Relaxed structures: Ti2Ru

In Ti2Ru, one Ti atom in 18 was replaced by V, Mo or Ta. All runs used one cell of 27 atoms, in which the atoms and the lattice relaxed.

Ti2Ru (I4/mmm), relaxed in r2SCAN+SOC:
{"group": "I4/mmm", "cell": {"a": 3.075, "c": 9.624}, "sites": [["Ru", "2a", 0, 0, 0], ["Ti", "4e", 0, 0, 0.3439]]}

Ti2Ru (I4/mmm), relaxed in HSE06:
{"group": "I4/mmm", "cell": {"a": 3.059, "c": 9.645}, "sites": [["Ru", "2a", 0, 0, 0], ["Ti", "4e", 0, 0, 0.3445]]}

V substituting for Ti in Ti2Ru (I4/mmm), 1 in 18, relaxed in r2SCAN:
{"group": "I4mm", "cell": {"a": 9.204, "c": 9.587}, "sites": [["Ru", "2a", 0, 0, 0.6666], ["Ru", "8c", 0.1654, 0.1654, 0.1686], ["Ru", "8d", 0, 0.3331, 0.6663], ["Ti", "2a", 0, 0, 0.0117], ["Ti", "8c", 0.1646, 0.1646, 0.5081], ["Ti", "8c", 0.1668, 0.1668, 0.8226], ["Ti", "8d", 0, 0.3317, 0.3226], ["Ti", "8d", 0, 0.3332, 0.0103], ["V", "2a", 0, 0, 0.3274]]}

V substituting for Ti in Ti2Ru (I4/mmm), 1 in 18, relaxed in PBEsol:
{"group": "I4mm", "cell": {"a": 9.135, "c": 9.49}, "sites": [["Ru", "2a", 0, 0, 0.6664], ["Ru", "8c", 0.1654, 0.1654, 0.1685], ["Ru", "8d", 0, 0.3331, 0.6664], ["Ti", "2a", 0, 0, 0.0106], ["Ti", "8c", 0.1648, 0.1648, 0.5073], ["Ti", "8c", 0.1669, 0.1669, 0.8236], ["Ti", "8d", 0, 0.3319, 0.3236], ["Ti", "8d", 0, 0.3333, 0.0093], ["V", "2a", 0, 0, 0.3279]]}

V substituting for Ti in Ti2Ru (I4/mmm), 1 in 18, relaxed in r2SCAN+SOC:
{"group": "I4mm", "cell": {"a": 9.203, "c": 9.588}, "sites": [["Ru", "2a", 0, 0, 0.6666], ["Ru", "8c", 0.1654, 0.1654, 0.1686], ["Ru", "8d", 0, 0.3331, 0.6664], ["Ti", "2a", 0, 0, 0.0117], ["Ti", "8c", 0.1646, 0.1646, 0.5081], ["Ti", "8c", 0.1668, 0.1668, 0.8226], ["Ti", "8d", 0, 0.3317, 0.3226], ["Ti", "8d", 0, 0.3332, 0.0103], ["V", "2a", 0, 0, 0.3273]]}

V substituting for Ti in Ti2Ru (I4/mmm), 1 in 18, relaxed in HSE06:
{"group": "I4mm", "cell": {"a": 9.154, "c": 9.604}, "sites": [["Ru", "2a", 0, 0, 0.6667], ["Ru", "8c", 0.1654, 0.1654, 0.1688], ["Ru", "8d", 0, 0.3331, 0.6663], ["Ti", "2a", 0, 0, 0.0123], ["Ti", "8c", 0.1643, 0.1643, 0.5085], ["Ti", "8c", 0.1669, 0.1669, 0.8219], ["Ti", "8d", 0, 0.3316, 0.3218], ["Ti", "8d", 0, 0.3331, 0.0109], ["V", "2a", 0, 0, 0.3281]]}

Mo substituting for Ti in Ti2Ru (I4/mmm), 1 in 18, relaxed in r2SCAN:
{"group": "I4mm", "cell": {"a": 9.219, "c": 9.604}, "sites": [["Mo", "2a", 0, 0, 0.3337], ["Ru", "2a", 0, 0, 0.6673], ["Ru", "8c", 0.1663, 0.1663, 0.1676], ["Ru", "8d", 0, 0.3332, 0.6662], ["Ti", "2a", 0, 0, 0.0105], ["Ti", "8c", 0.1655, 0.1655, 0.5088], ["Ti", "8c", 0.1667, 0.1667, 0.8228], ["Ti", "8d", 0, 0.3332, 0.3221], ["Ti", "8d", 0, 0.3337, 0.0096]]}

Mo substituting for Ti in Ti2Ru (I4/mmm), 1 in 18, relaxed in PBEsol:
{"group": "I4mm", "cell": {"a": 9.152, "c": 9.506}, "sites": [["Mo", "2a", 0, 0, 0.3339], ["Ru", "2a", 0, 0, 0.6671], ["Ru", "8c", 0.1664, 0.1664, 0.1675], ["Ru", "8d", 0, 0.3331, 0.6662], ["Ti", "2a", 0, 0, 0.0094], ["Ti", "8c", 0.1656, 0.1656, 0.5079], ["Ti", "8c", 0.1667, 0.1667, 0.824], ["Ti", "8d", 0, 0.3333, 0.3231], ["Ti", "8d", 0, 0.3337, 0.0087]]}

Mo substituting for Ti in Ti2Ru (I4/mmm), 1 in 18, relaxed in r2SCAN+SOC:
{"group": "I4mm", "cell": {"a": 9.219, "c": 9.604}, "sites": [["Mo", "2a", 0, 0, 0.3336], ["Ru", "2a", 0, 0, 0.6673], ["Ru", "8c", 0.1663, 0.1663, 0.1676], ["Ru", "8d", 0, 0.3332, 0.6662], ["Ti", "2a", 0, 0, 0.0104], ["Ti", "8c", 0.1655, 0.1655, 0.5088], ["Ti", "8c", 0.1667, 0.1667, 0.8228], ["Ti", "8d", 0, 0.3332, 0.3222], ["Ti", "8d", 0, 0.3337, 0.0096]]}

Mo substituting for Ti in Ti2Ru (I4/mmm), 1 in 18, relaxed in HSE06:
{"group": "I4mm", "cell": {"a": 9.171, "c": 9.618}, "sites": [["Mo", "2a", 0, 0, 0.3341], ["Ru", "2a", 0, 0, 0.6671], ["Ru", "8c", 0.1662, 0.1662, 0.1678], ["Ru", "8d", 0, 0.3333, 0.6662], ["Ti", "2a", 0, 0, 0.0108], ["Ti", "8c", 0.1655, 0.1655, 0.5094], ["Ti", "8c", 0.1666, 0.1666, 0.822], ["Ti", "8d", 0, 0.3331, 0.3214], ["Ti", "8d", 0, 0.3335, 0.0102]]}

Ta substituting for Ti in Ti2Ru (I4/mmm), 1 in 18, relaxed in r2SCAN:
{"group": "I4mm", "cell": {"a": 9.235, "c": 9.642}, "sites": [["Ru", "2a", 0, 0, 0.667], ["Ru", "8c", 0.167, 0.167, 0.1663], ["Ru", "8d", 0, 0.3334, 0.6669], ["Ta", "2a", 0, 0, 0.3262], ["Ti", "2a", 0, 0, 0.0085], ["Ti", "8c", 0.1664, 0.1664, 0.8226], ["Ti", "8c", 0.1666, 0.1666, 0.5105], ["Ti", "8d", 0, 0.3337, 0.3231], ["Ti", "8d", 0, 0.3338, 0.0102]]}

Ta substituting for Ti in Ti2Ru (I4/mmm), 1 in 18, relaxed in PBEsol:
{"group": "I4mm", "cell": {"a": 9.167, "c": 9.545}, "sites": [["Ru", "2a", 0, 0, 0.667], ["Ru", "8c", 0.1671, 0.1671, 0.1662], ["Ru", "8d", 0, 0.3334, 0.6669], ["Ta", "2a", 0, 0, 0.3271], ["Ti", "2a", 0, 0, 0.0076], ["Ti", "8c", 0.1664, 0.1664, 0.8236], ["Ti", "8c", 0.1668, 0.1668, 0.5097], ["Ti", "8d", 0, 0.3338, 0.0092], ["Ti", "8d", 0, 0.3339, 0.324]]}

Ta substituting for Ti in Ti2Ru (I4/mmm), 1 in 18, relaxed in r2SCAN+SOC:
{"group": "I4mm", "cell": {"a": 9.234, "c": 9.642}, "sites": [["Ru", "2a", 0, 0, 0.667], ["Ru", "8c", 0.1669, 0.1669, 0.1663], ["Ru", "8d", 0, 0.3334, 0.6669], ["Ta", "2a", 0, 0, 0.3262], ["Ti", "2a", 0, 0, 0.0085], ["Ti", "8c", 0.1664, 0.1664, 0.8226], ["Ti", "8c", 0.1666, 0.1666, 0.5105], ["Ti", "8d", 0, 0.3337, 0.3231], ["Ti", "8d", 0, 0.3338, 0.0102]]}

Ta substituting for Ti in Ti2Ru (I4/mmm), 1 in 18, relaxed in HSE06:
{"group": "I4mm", "cell": {"a": 9.188, "c": 9.66}, "sites": [["Ru", "2a", 0, 0, 0.667], ["Ru", "8c", 0.167, 0.167, 0.1662], ["Ru", "8d", 0, 0.3335, 0.6669], ["Ta", "2a", 0, 0, 0.3261], ["Ti", "2a", 0, 0, 0.009], ["Ti", "8c", 0.1663, 0.1663, 0.822], ["Ti", "8c", 0.1667, 0.1667, 0.5111], ["Ti", "8d", 0, 0.3339, 0.0107], ["Ti", "8d", 0, 0.3339, 0.3225]]}
